Relaxed structures: P63/m Si3N4(10-10) on P-4m2 AlInP2(100) [zincblende (110)]

4 cells of Si3N4(10-10) on 4 of AlInP2(100), with [1-21-3] along [010]; the film is strained by +4.9% and −1.7% in the plane and −0.7% along its normal. The learned potential PET-MAD placed the film on the substrate, for up to three pairs of terminations. DFT then relaxed up to 6 Å on each side of the interface, with the rest of the substrate held and the rest of the film rigid, and the same atoms of each slab alone.

The interface (20 Al, 20 In, 96 N, 40 P and 72 Si atoms), relaxed in r2SCAN+rVV10:
248
Lattice="-7.9992 0 0 -3.9996 -11.3759 0 0 0 51.2" pbc="T T F"
P -10.004 -7.439 6.707
P -6.004 -7.439 6.707
P -6.004 -1.75 6.707
P -2.005 -1.75 6.707
In -8.005 -6.11 7.289
In -4.005 -6.11 7.289
In -8.005 -0.422 7.289
In -4.005 -0.422 7.289
P -7.999 -9.848 8.845
P -4 -9.848 8.845
Al -9.998 -8.556 8.795
Al -5.999 -8.556 8.795
P -8 -4.16 8.845
P -4 -4.16 8.845
Al -5.999 -2.868 8.795
Al -1.999 -2.868 8.795
P -9.998 -7.271 10.838
P -5.998 -7.271 10.838
P -5.998 -1.583 10.838
P -1.998 -1.583 10.838
In -7.997 -5.705 10.885
In -3.997 -5.705 10.885
In -7.997 -0.018 10.885
In -3.997 -0.018 10.885
P -7.999 -9.826 12.853
P -4 -9.826 12.853
Al -9.999 -8.532 12.853
Al -5.999 -8.532 12.853
P -7.999 -4.138 12.853
P -4 -4.138 12.853
Al -5.999 -2.844 12.853
Al -2 -2.844 12.853
P -9.999 -7.238 14.853
P -5.999 -7.238 14.853
In -7.999 -5.688 14.853
In -4 -5.688 14.853
P -5.999 -1.55 14.853
P -2 -1.55 14.853
In -4 0 14.853
In 0 0 14.853
P -7.999 -9.826 16.853
P -4 -9.826 16.853
Al -9.999 -8.532 16.853
Al -5.999 -8.532 16.853
P -7.999 -4.138 16.853
P -4 -4.138 16.853
Al -5.999 -2.844 16.853
Al -2 -2.844 16.853
P -9.999 -7.238 18.852
P -5.999 -7.238 18.852
In -7.999 -5.688 18.852
In -4 -5.688 18.852
P -5.999 -1.55 18.852
P -2 -1.55 18.852
In -4 0 18.852
In 0 0 18.852
P -7.949 -9.702 20.789
P -4.061 -4.104 20.772
Al -6.106 -2.895 20.77
Al -2.026 -2.892 20.771
Al -5.877 -8.509 20.852
P -8.06 -4.234 20.935
P -3.99 -9.947 21.028
Al -10.024 -8.514 20.953
P -6.053 -1.419 22.568
In -8.075 -11.295 22.696
P -5.724 -7.163 22.798
In -3.711 -5.457 22.848
P -2.203 -1.658 22.78
In -7.817 -5.763 23.019
P -9.941 -7.207 23.057
In -0.11 -0.121 23.223
P -2.95 -3.24 24.153
Al -5.348 -2.541 24.444
P -8.281 -9.757 24.661
Al -6.253 -8.447 24.698
P -7.098 -4.138 24.835
Al -10.33 -8.329 25.202
P -4.123 -9.905 25.262
Al -1.238 -3.396 25.859
Si -5.151 -1.861 26.746
Si -8.124 -10.36 26.793
Si -7.074 -7.508 26.785
N -3.98 -10.391 26.943
N -2.783 -7.614 26.911
Si -6.194 -4.682 26.864
N -1.867 -4.681 27.035
N -0.896 -1.976 27.018
N -4.593 -5.297 27.144
N -5.346 -0.151 27.22
N -6.611 -10.991 27.283
N -3.595 -2.428 27.279
N -8.251 -8.699 27.39
N -5.553 -8.133 27.372
N -7.298 -5.891 27.425
N -6.253 -3.035 27.486
Si -4.253 -6.997 27.642
Si -3.354 -4.136 27.698
Si -2.324 -1.31 27.716
Si -5.402 -9.818 27.771
Si -10.739 -10.957 28.066
Si -9.688 -8.117 28.149
Si -8.741 -5.283 28.175
Si -7.715 -2.434 28.183
N -10.27 -9.543 29.015
N -7.274 -0.954 29.027
N -9.284 -6.686 29.07
N -8.247 -3.855 29.087
N -4.238 -6.99 29.405
N -3.317 -4.155 29.441
N -5.28 -9.861 29.476
N -2.285 -1.309 29.459
Si -5.777 -11.279 30.392
Si -4.764 -8.405 30.355
Si -3.774 -5.577 30.364
Si -2.782 -2.738 30.368
Si -10.06 -9.603 30.743
Si -9.062 -6.754 30.779
Si -8.056 -3.911 30.785
Si -7.053 -1.052 30.752
N -9.787 -11.293 31.18
N -8.792 -8.46 31.177
N -7.8 -5.612 31.212
N -6.791 -2.751 31.189
N -7.082 -10.729 31.394
N -3.518 -8.969 31.42
N -6.08 -7.879 31.369
N -2.529 -6.129 31.433
N -5.087 -5.044 31.379
N -1.532 -3.292 31.431
N -4.084 -2.196 31.386
N -0.517 -0.446 31.433
Si -7.314 -9.04 31.883
Si -6.315 -6.196 31.883
Si -5.315 -3.352 31.883
Si -4.315 -0.508 31.883
Si -3.709 -8.92 33.138
Si -2.709 -6.076 33.138
Si -1.709 -3.232 33.138
Si -0.709 -0.388 33.138
N -4.939 -10.075 33.627
N -7.505 -8.983 33.601
N -3.939 -7.231 33.627
N -6.505 -6.139 33.601
N -2.939 -4.387 33.627
N -5.506 -3.295 33.601
N -1.939 -1.543 33.627
N -4.506 -0.451 33.601
N -10.233 -9.51 33.834
N -9.234 -6.666 33.834
N -8.234 -3.822 33.834
N -7.234 -0.978 33.834
Si -9.974 -11.209 34.271
Si -8.974 -8.364 34.271
Si -7.974 -5.521 34.271
Si -6.974 -2.676 34.271
Si -6.24 -9.54 34.64
Si -5.24 -6.696 34.64
Si -4.24 -3.852 34.64
Si -3.24 -1.008 34.64
N -6.71 -10.971 35.559
N -5.71 -8.127 35.559
N -4.71 -5.283 35.559
N -3.71 -2.439 35.559
N -9.814 -11.254 35.995
N -8.814 -8.41 35.995
N -7.814 -5.566 35.995
N -6.814 -2.722 35.995
Si -9.283 -9.843 36.914
Si -8.283 -6.999 36.914
Si -7.283 -4.155 36.914
Si -6.283 -1.311 36.914
Si -6.55 -11.02 37.282
Si -5.55 -8.175 37.282
Si -4.55 -5.332 37.282
Si -3.55 -2.487 37.282
N -5.289 -9.875 37.718
N -4.289 -7.031 37.718
N -3.289 -4.187 37.718
N -2.289 -1.343 37.718
N -10.584 -9.307 37.93
N -9.584 -6.463 37.93
N -8.584 -3.619 37.93
N -7.584 -0.775 37.93
N -8.019 -10.403 37.955
N -7.019 -7.559 37.955
N -6.019 -4.715 37.955
N -5.019 -1.871 37.955
Si -3.815 -10.462 38.417
Si -2.815 -7.618 38.417
Si -1.815 -4.774 38.417
Si -0.815 -1.93 38.417
Si -8.209 -10.342 39.673
Si -7.209 -7.498 39.673
Si -6.209 -4.654 39.673
Si -5.209 -1.81 39.673
N -4.05 -10.401 40.146
N -8.44 -8.655 40.087
N -3.05 -7.557 40.146
N -7.44 -5.811 40.087
N -2.05 -4.713 40.146
N -6.44 -2.967 40.087
N -1.051 -1.869 40.146
N -5.44 -0.123 40.087
N -6.769 -10.903 40.486
N -5.769 -8.059 40.486
N -4.769 -5.215 40.486
N -3.769 -2.371 40.486
Si -5.483 -9.763 40.89
Si -4.483 -6.919 40.89
Si -3.483 -4.075 40.89
Si -2.483 -1.231 40.89
Si -10.73 -10.988 41.098
Si -9.731 -8.144 41.098
Si -8.731 -5.3 41.098
Si -7.731 -2.456 41.098
N -10.162 -9.592 41.954
N -9.162 -6.748 41.954
N -8.162 -3.904 41.954
N -7.163 -1.06 41.954
N -5.345 -9.781 42.687
N -4.345 -6.937 42.687
N -3.345 -4.093 42.687
N -2.345 -1.249 42.687
Si -9.785 -9.713 43.661
Si -4.317 -8.549 43.651
Si -8.785 -6.869 43.661
Si -3.317 -5.705 43.651
Si -7.785 -4.025 43.661
Si -2.317 -2.861 43.651
Si -6.785 -1.181 43.661
Si -1.317 -0.017 43.651
N -8.372 -8.623 43.846
N -7.372 -5.779 43.846
N -6.372 -2.935 43.846
N -5.372 -0.091 43.846
Si -6.815 -9.225 44.034
Si -5.815 -6.381 44.034
Si -4.815 -3.537 44.034
Si -3.815 -0.693 44.034
N -11.077 -9.138 44.491
N -10.077 -6.294 44.491
N -9.077 -3.45 44.491
N -8.077 -0.606 44.491
N -6.746 -10.849 44.552
N -5.746 -8.005 44.552
N -4.746 -5.161 44.552
N -3.746 -2.317 44.552

The strained slab of P63/m Si3N4(10-10) alone (96 N and 72 Si atoms), relaxed in r2SCAN+rVV10:
168
Lattice="-7.9992 0 0 -3.9996 -11.3759 0 0 0 30.72" pbc="T T F"
N -4.46 -10.237 6.646
N -8.801 -8.531 6.581
N -3.461 -7.393 6.647
N -7.801 -5.688 6.581
N -2.461 -4.549 6.647
N -6.801 -2.844 6.58
N -1.46 -1.705 6.647
N -5.801 0.001 6.581
Si -8.719 -10.161 7.08
Si -7.719 -7.317 7.08
Si -6.719 -4.473 7.08
Si -5.719 -1.629 7.08
N -7.169 -10.757 7.295
N -6.169 -7.913 7.294
N -5.17 -5.069 7.294
N -4.169 -2.225 7.295
Si -11.229 -10.832 7.49
Si -5.752 -9.668 7.468
Si -10.229 -7.988 7.49
Si -4.753 -6.824 7.469
Si -9.229 -5.144 7.49
Si -3.753 -3.98 7.468
Si -8.229 -2.3 7.49
Si -2.753 -1.136 7.468
N -10.205 -9.598 8.45
N -9.206 -6.754 8.449
N -8.206 -3.91 8.45
N -7.206 -1.066 8.45
N -5.38 -9.787 9.182
N -4.381 -6.943 9.182
N -3.381 -4.098 9.182
N -2.381 -1.255 9.182
Si -5.813 -11.235 10.038
Si -4.813 -8.391 10.037
Si -3.813 -5.547 10.037
Si -2.813 -2.703 10.037
Si -10.064 -9.616 10.243
Si -9.065 -6.772 10.243
Si -8.065 -3.929 10.243
Si -7.064 -1.084 10.244
N -9.779 -11.32 10.654
N -8.779 -8.476 10.655
N -7.779 -5.633 10.655
N -6.779 -2.789 10.655
N -3.495 -8.979 10.995
N -2.496 -6.135 10.995
N -1.495 -3.291 10.995
N -0.495 -0.447 10.995
N -7.103 -10.724 11.056
N -6.103 -7.88 11.055
N -5.103 -5.037 11.055
N -4.103 -2.192 11.055
Si -7.336 -9.038 11.466
Si -6.336 -6.194 11.466
Si -5.336 -3.35 11.466
Si -4.336 -0.506 11.466
Si -3.731 -8.918 12.721
Si -2.731 -6.074 12.721
Si -1.731 -3.23 12.721
Si -0.731 -0.386 12.721
N -4.96 -10.073 13.209
N -7.527 -8.981 13.183
N -3.961 -7.229 13.209
N -6.527 -6.137 13.183
N -2.961 -4.385 13.209
N -5.527 -3.293 13.183
N -1.961 -1.541 13.209
N -4.527 -0.449 13.183
N -10.255 -9.508 13.417
N -9.255 -6.664 13.417
N -8.255 -3.82 13.417
N -7.255 -0.976 13.417
Si -9.996 -11.207 13.853
Si -8.996 -8.363 13.853
Si -7.996 -5.519 13.853
Si -6.996 -2.675 13.853
Si -6.262 -9.538 14.223
Si -5.262 -6.694 14.223
Si -4.262 -3.85 14.223
Si -3.262 -1.006 14.223
N -6.731 -10.97 15.142
N -5.731 -8.126 15.142
N -4.731 -5.282 15.142
N -3.732 -2.438 15.142
N -9.836 -11.252 15.578
N -8.836 -8.409 15.578
N -7.836 -5.565 15.578
N -6.836 -2.721 15.578
Si -9.305 -9.841 16.497
Si -8.305 -6.997 16.497
Si -7.305 -4.153 16.497
Si -6.305 -1.309 16.497
Si -6.572 -11.018 16.865
Si -5.572 -8.174 16.865
Si -4.572 -5.33 16.865
Si -3.572 -2.486 16.865
N -5.311 -9.874 17.3
N -4.311 -7.03 17.3
N -3.311 -4.186 17.3
N -2.311 -1.342 17.3
N -8.04 -10.402 17.537
N -10.605 -9.306 17.513
N -7.04 -7.558 17.537
N -9.605 -6.462 17.513
N -6.041 -4.714 17.537
N -8.606 -3.618 17.513
N -5.041 -1.87 17.537
N -7.606 -0.774 17.513
Si -3.837 -10.46 18
Si -2.837 -7.616 18
Si -1.837 -4.772 18
Si -0.837 -1.928 18
Si -8.23 -10.34 19.255
Si -7.23 -7.496 19.255
Si -6.231 -4.652 19.255
Si -5.231 -1.808 19.255
N -4.072 -10.399 19.729
N -8.462 -8.653 19.669
N -3.072 -7.555 19.729
N -7.462 -5.809 19.669
N -2.072 -4.711 19.729
N -6.462 -2.966 19.669
N -1.072 -1.867 19.729
N -5.462 -0.121 19.669
N -6.79 -10.901 20.068
N -5.79 -8.057 20.068
N -4.79 -5.213 20.068
N -3.791 -2.369 20.068
Si -5.505 -9.761 20.473
Si -4.505 -6.917 20.473
Si -3.505 -4.073 20.473
Si -2.505 -1.229 20.473
Si -10.752 -10.986 20.681
Si -9.752 -8.142 20.681
Si -8.752 -5.298 20.681
Si -7.752 -2.454 20.681
N -10.184 -9.591 21.537
N -9.184 -6.747 21.537
N -8.184 -3.902 21.537
N -7.184 -1.058 21.537
N -5.366 -9.779 22.27
N -4.367 -6.935 22.27
N -3.367 -4.091 22.27
N -2.367 -1.247 22.27
Si -9.806 -9.711 23.243
Si -4.338 -8.547 23.233
Si -8.806 -6.867 23.243
Si -3.339 -5.703 23.233
Si -7.806 -4.023 23.243
Si -2.339 -2.859 23.233
Si -6.807 -1.179 23.243
Si -1.339 -0.015 23.233
N -8.393 -8.621 23.429
N -7.393 -5.777 23.429
N -6.393 -2.933 23.429
N -5.393 -0.089 23.429
Si -6.836 -9.223 23.616
Si -5.836 -6.379 23.616
Si -4.837 -3.535 23.616
Si -3.837 -0.691 23.616
N -6.768 -10.848 24.135
N -11.098 -9.136 24.074
N -5.768 -8.004 24.135
N -10.098 -6.292 24.074
N -4.768 -5.16 24.135
N -9.099 -3.448 24.074
N -3.768 -2.316 24.135
N -8.099 -0.604 24.074

The interface (20 Al, 20 In, 96 N, 40 P and 72 Si atoms), relaxed in r2SCAN+rVV10:
248
Lattice="-7.9992 0 0 -3.9996 -11.3759 0 0 0 51.2" pbc="T T F"
P -8.002 -9.929 6.564
P -4.002 -9.929 6.564
P -8.002 -4.241 6.564
P -4.002 -4.241 6.564
Al -10.001 -8.902 7.239
Al -6.002 -8.902 7.239
Al -6.002 -3.214 7.239
Al -2.002 -3.214 7.239
In -7.998 -11.355 8.689
In -3.998 -11.355 8.689
In -7.998 -5.667 8.689
In -3.998 -5.667 8.689
P -9.999 -7.213 8.857
P -5.999 -7.213 8.857
P -5.999 -1.525 8.857
P -2 -1.525 8.857
P -7.998 -9.85 10.776
P -3.999 -9.85 10.776
Al -9.998 -8.547 10.834
Al -5.998 -8.547 10.834
P -7.998 -4.162 10.776
P -3.999 -4.162 10.776
Al -5.998 -2.859 10.834
Al -1.998 -2.859 10.834
P -9.999 -7.238 12.806
P -5.999 -7.238 12.806
In -7.999 -5.688 12.806
In -4 -5.688 12.806
P -5.999 -1.55 12.806
P -2 -1.55 12.806
In -4 0 12.806
In 0 0 12.806
P -7.999 -9.826 14.805
P -4 -9.826 14.805
Al -9.999 -8.532 14.805
Al -5.999 -8.532 14.805
P -7.999 -4.138 14.805
P -4 -4.138 14.805
Al -5.999 -2.844 14.805
Al -2 -2.844 14.805
P -9.999 -7.238 16.805
P -5.999 -7.238 16.805
In -7.999 -5.688 16.805
In -4 -5.688 16.805
P -5.999 -1.55 16.805
P -2 -1.55 16.805
In -4 0 16.805
In 0 0 16.805
P -7.999 -9.826 18.805
P -4 -9.826 18.805
Al -9.999 -8.532 18.805
Al -5.999 -8.532 18.805
P -7.999 -4.138 18.805
P -4 -4.138 18.805
Al -5.999 -2.844 18.805
Al -2 -2.844 18.805
P -9.997 -7.167 20.669
In -7.946 -5.718 20.717
In -4.08 -5.741 20.737
In -11.899 -11.352 20.808
P -1.977 -1.455 20.759
In -8.054 -11.357 20.939
P -6.01 -7.335 20.864
P -6.047 -1.662 21.007
P -4.194 -4.026 22.553
Al -9.624 -8.272 22.684
Al -2.189 -2.824 22.666
P -3.625 -9.76 22.774
P -8.319 -4.37 22.82
Al -5.698 -8.608 22.907
P -7.841 -9.78 23.029
Al -6.23 -3.01 23.182
P -9.074 -6.182 23.926
In -3.47 -5.341 24.483
P -2.351 -1.508 24.579
In -4.308 -11.301 24.669
P -5.128 -7.258 24.755
In -8.406 -11.235 25.11
P -6.241 -1.628 25.286
In -7.325 -6.397 25.698
Si -2.284 -1.967 26.8
Si -5.252 -10.481 26.884
Si -4.356 -7.666 26.911
Si -3.304 -4.83 26.897
N -6.129 -1.987 27.016
N -9.004 -10.558 27.101
N -8.073 -7.711 27.189
N -7.047 -4.875 27.164
N -10.786 -8.262 27.284
N -3.51 -3.114 27.279
N -2.48 -0.292 27.342
N -5.495 -8.85 27.448
N -9.764 -5.402 27.411
N -8.79 -2.572 27.379
N -11.76 -11.097 27.518
N -4.459 -6.012 27.498
Si -10.45 -9.957 27.789
Si -9.524 -7.118 27.827
Si -8.491 -4.27 27.834
Si -7.559 -1.414 27.857
Si -7.867 -11.095 28.241
Si -4.892 -2.555 28.16
Si -6.909 -8.267 28.282
Si -5.884 -5.409 28.284
N -5.381 -3.946 29.132
N -4.397 -1.159 29.12
N -7.38 -9.698 29.183
N -6.381 -6.843 29.191
N -10.402 -9.961 29.544
N -9.475 -7.131 29.57
N -8.439 -4.282 29.576
N -7.409 -1.474 29.57
Si -9.918 -8.556 30.492
Si -8.925 -5.717 30.486
Si -7.915 -2.882 30.503
Si -6.909 -0.015 30.469
Si -7.196 -9.745 30.892
Si -6.196 -6.895 30.892
Si -5.188 -4.036 30.862
Si -4.2 -1.213 30.852
N -5.938 -8.594 31.326
N -4.929 -5.736 31.298
N -3.926 -2.9 31.296
N -2.935 -0.074 31.297
N -4.223 -10.867 31.485
N -8.662 -9.113 31.546
N -3.227 -8.027 31.508
N -7.669 -6.272 31.543
N -2.225 -5.178 31.506
N -6.653 -3.43 31.542
N -1.219 -2.335 31.508
N -5.661 -0.581 31.531
Si -4.455 -9.18 31.997
Si -3.455 -6.335 31.997
Si -2.455 -3.492 31.997
Si -1.455 -0.648 31.997
Si -8.848 -9.06 33.252
Si -7.849 -6.216 33.252
Si -6.849 -3.372 33.252
Si -5.849 -0.528 33.252
N -10.078 -10.215 33.741
N -4.646 -9.122 33.715
N -9.078 -7.371 33.741
N -3.646 -6.278 33.715
N -8.079 -4.527 33.741
N -2.646 -3.434 33.715
N -7.079 -1.683 33.741
N -1.646 -0.59 33.715
N -7.374 -9.65 33.948
N -6.374 -6.806 33.948
N -5.374 -3.962 33.948
N -4.374 -1.118 33.948
Si -7.114 -11.348 34.385
Si -6.114 -8.504 34.385
Si -5.114 -5.66 34.385
Si -4.115 -2.816 34.385
Si -11.379 -9.68 34.754
Si -10.38 -6.836 34.754
Si -9.38 -3.992 34.754
Si -8.38 -1.148 34.754
N -11.849 -11.111 35.673
N -10.849 -8.267 35.673
N -9.849 -5.423 35.673
N -8.849 -2.579 35.673
N -5.954 -8.55 36.11
N -4.954 -5.706 36.11
N -3.954 -2.862 36.11
N -2.954 -0.018 36.11
Si -6.423 -9.983 37.028
Si -5.423 -7.139 37.028
Si -4.423 -4.295 37.028
Si -3.424 -1.451 37.028
Si -11.689 -11.159 37.397
Si -10.689 -8.315 37.397
Si -9.69 -5.471 37.397
Si -8.69 -2.627 37.397
N -10.428 -10.015 37.832
N -9.428 -7.171 37.832
N -8.429 -4.327 37.832
N -7.429 -1.483 37.832
N -7.724 -9.447 38.044
N -6.724 -6.603 38.044
N -5.724 -3.759 38.044
N -4.724 -0.915 38.044
N -5.159 -10.543 38.069
N -4.159 -7.699 38.069
N -3.159 -4.855 38.069
N -2.159 -2.011 38.069
Si -8.954 -10.601 38.532
Si -7.954 -7.758 38.532
Si -6.954 -4.913 38.532
Si -5.955 -2.07 38.532
Si -5.349 -10.482 39.787
Si -4.349 -7.638 39.787
Si -3.349 -4.794 39.787
Si -2.349 -1.95 39.787
N -5.58 -8.795 40.201
N -4.58 -5.951 40.201
N -3.58 -3.107 40.201
N -2.581 -0.263 40.201
N -9.19 -10.541 40.26
N -8.19 -7.697 40.26
N -7.19 -4.853 40.26
N -6.19 -2.009 40.26
N -3.909 -11.043 40.6
N -2.909 -8.199 40.6
N -1.909 -5.355 40.6
N -0.909 -2.511 40.6
Si -10.622 -9.903 41.004
Si -9.622 -7.059 41.004
Si -8.623 -4.215 41.004
Si -7.623 -1.371 41.004
Si -7.871 -11.128 41.213
Si -6.871 -8.284 41.213
Si -5.871 -5.44 41.213
Si -4.871 -2.596 41.213
N -7.302 -9.732 42.069
N -6.303 -6.888 42.069
N -5.303 -4.044 42.069
N -4.303 -1.2 42.069
N -10.484 -9.921 42.801
N -9.484 -7.077 42.801
N -8.484 -4.233 42.801
N -7.484 -1.389 42.801
Si -6.925 -9.852 43.775
Si -9.456 -8.689 43.765
Si -5.925 -7.008 43.775
Si -8.456 -5.845 43.765
Si -4.925 -4.164 43.775
Si -7.457 -3.001 43.765
Si -3.925 -1.32 43.775
Si -6.457 -0.157 43.765
N -5.512 -8.763 43.961
N -4.512 -5.919 43.961
N -3.512 -3.075 43.961
N -2.512 -0.231 43.961
Si -3.955 -9.365 44.148
Si -2.955 -6.521 44.148
Si -1.955 -3.677 44.148
Si -0.955 -0.833 44.148
N -8.217 -9.277 44.605
N -7.217 -6.433 44.605
N -6.217 -3.589 44.605
N -5.217 -0.745 44.605
N -3.886 -10.989 44.666
N -2.886 -8.145 44.666
N -1.886 -5.301 44.666
N -0.886 -2.457 44.666
